Relaxed structures: Fm-3m Ir(110) on Pm-3n V3Si(110)

3 cells of Ir(110) on 1 of V3Si(110), with [1-1-2] along [001]; the film is strained by −0.4% and −0.4% in the plane and +0.5% along its normal. The learned potential PET-MAD placed the film on the substrate, for up to three pairs of terminations. DFT then relaxed up to 6 Å on each side of the interface, with the rest of the substrate held and the rest of the film rigid, and the same atoms of each slab alone.

The interface (Ir27Si8V24), relaxed in r2SCAN+rVV10:
59
Lattice="4.6735 0 0 0 6.6093 0 0 0 38.4" pbc="T T F"
Si 2.34 3.369 7.171
Si 0.002 6.536 7.168
V 0.002 4.045 7.717
V 2.338 5.863 7.722
V 1.168 1.649 8.627
V 3.507 1.648 8.627
V 2.336 4.215 9.469
V 4.673 5.692 9.466
Si 2.335 0.012 10.243
Si 4.672 3.287 10.243
V 4.673 0.827 11.064
V 2.337 2.474 11.064
V 1.169 4.955 11.895
V 3.507 4.957 11.896
V 2.337 0.826 12.711
V 0 2.478 12.711
Si 0 0 13.537
Si 2.337 3.305 13.537
V 4.665 4.138 14.346
V 2.332 5.795 14.35
V 1.159 1.655 15.184
V 3.512 1.654 15.169
V 2.324 4.137 16.018
V 0.002 5.797 16.028
Si 2.342 0.032 16.79
Si 0.008 3.301 16.778
V 0.041 0.907 17.659
V 2.326 2.441 17.696
V 3.392 4.873 18.252
V 1.083 5.11 18.637
V 2.769 0.567 19.277
V 4.582 2.765 19.295
Ir 2.216 2.966 20.261
Ir 0.606 0.678 20.416
Ir 3.808 5.114 20.574
Ir 2.959 0.714 21.873
Ir 4.554 2.908 21.87
Ir 1.427 5.091 21.857
Ir 0.629 0.713 23.207
Ir 2.209 2.902 23.216
Ir 3.772 5.107 23.243
Ir 2.983 0.702 24.618
Ir 4.538 2.906 24.619
Ir 1.432 5.113 24.592
Ir 0.645 0.704 25.962
Ir 2.202 2.907 25.962
Ir 3.76 5.11 25.962
Ir 2.981 0.702 27.282
Ir 4.539 2.905 27.282
Ir 1.423 5.109 27.282
Ir 0.646 0.702 28.664
Ir 2.204 2.905 28.664
Ir 3.761 5.108 28.664
Ir 2.984 0.702 30.066
Ir 4.542 2.905 30.066
Ir 1.426 5.108 30.066
Ir 0.649 0.7 31.271
Ir 2.207 2.903 31.271
Ir 3.764 5.106 31.271

The strained slab of Fm-3m Ir(110) alone (Ir27), relaxed in r2SCAN+rVV10:
27
Lattice="4.6735 0 0 0 6.6093 0 0 0 24" pbc="T T F"
Ir 0.633 0.71 6.694
Ir 2.191 2.913 6.694
Ir 3.748 5.117 6.694
Ir 2.969 0.71 7.897
Ir 4.527 2.913 7.897
Ir 1.411 5.116 7.897
Ir 0.632 0.71 9.3
Ir 2.19 2.913 9.3
Ir 3.748 5.116 9.3
Ir 2.969 0.71 10.667
Ir 4.527 2.913 10.667
Ir 1.411 5.117 10.667
Ir 0.632 0.711 12.008
Ir 2.19 2.914 12.008
Ir 3.748 5.117 12.008
Ir 2.969 0.71 13.329
Ir 4.527 2.913 13.329
Ir 1.411 5.116 13.329
Ir 0.633 0.709 14.711
Ir 2.191 2.913 14.711
Ir 3.749 5.116 14.711
Ir 2.972 0.709 16.113
Ir 4.53 2.912 16.113
Ir 1.414 5.115 16.113
Ir 0.636 0.707 17.317
Ir 2.194 2.91 17.317
Ir 3.752 5.113 17.317

The interface (Ir27Si8V24), relaxed in r2SCAN+rVV10:
59
Lattice="4.6735 0 0 0 6.6093 0 0 0 38.4" pbc="T T F"
Si 0.002 6.562 6.924
V 0.003 4.077 7.634
V 2.338 5.958 7.619
V 1.148 1.619 8.5
V 3.522 1.623 8.493
V 2.335 4.191 9.119
V 0 5.684 9.244
Si 4.671 3.301 10.079
Si 2.336 6.604 10.089
V 2.336 2.51 10.845
V 4.673 0.833 10.876
V 1.167 4.956 11.71
V 3.51 4.958 11.711
V 2.337 0.826 12.517
V 0 2.478 12.517
Si 0 0 13.344
Si 2.337 3.305 13.344
V 0 4.131 14.17
V 2.337 5.783 14.17
V 1.162 1.664 15.022
V 3.516 1.663 15.009
V 2.329 4.104 15.817
V 0 5.774 15.813
Si 2.389 0.043 16.613
Si 0.023 3.287 16.629
V 0.057 0.945 17.49
V 2.39 2.399 17.676
V 3.3 4.77 18.112
V 0.892 5.219 18.07
V 3.145 0.378 19.317
V 0.188 2.742 19.263
Si 1.851 4.813 20.061
Ir 0.827 0.613 20.384
Ir 2.632 2.58 20.446
Ir 4.193 4.902 20.636
Ir 0.21 2.679 22.037
Ir 3.313 0.526 22.051
Ir 1.771 4.904 22.284
Ir 0.974 0.509 23.44
Ir 2.558 2.684 23.456
Ir 4.115 4.902 23.478
Ir 3.316 0.494 24.832
Ir 0.221 2.696 24.831
Ir 1.778 4.899 24.91
Ir 0.991 0.496 26.208
Ir 2.549 2.699 26.208
Ir 4.107 4.902 26.208
Ir 3.328 0.495 27.529
Ir 0.212 2.698 27.529
Ir 1.77 4.901 27.529
Ir 0.992 0.495 28.911
Ir 2.55 2.698 28.911
Ir 4.108 4.901 28.911
Ir 3.331 0.494 30.313
Ir 0.215 2.697 30.313
Ir 1.773 4.901 30.313
Ir 0.996 0.492 31.517
Ir 2.553 2.695 31.517
Ir 4.111 4.899 31.517
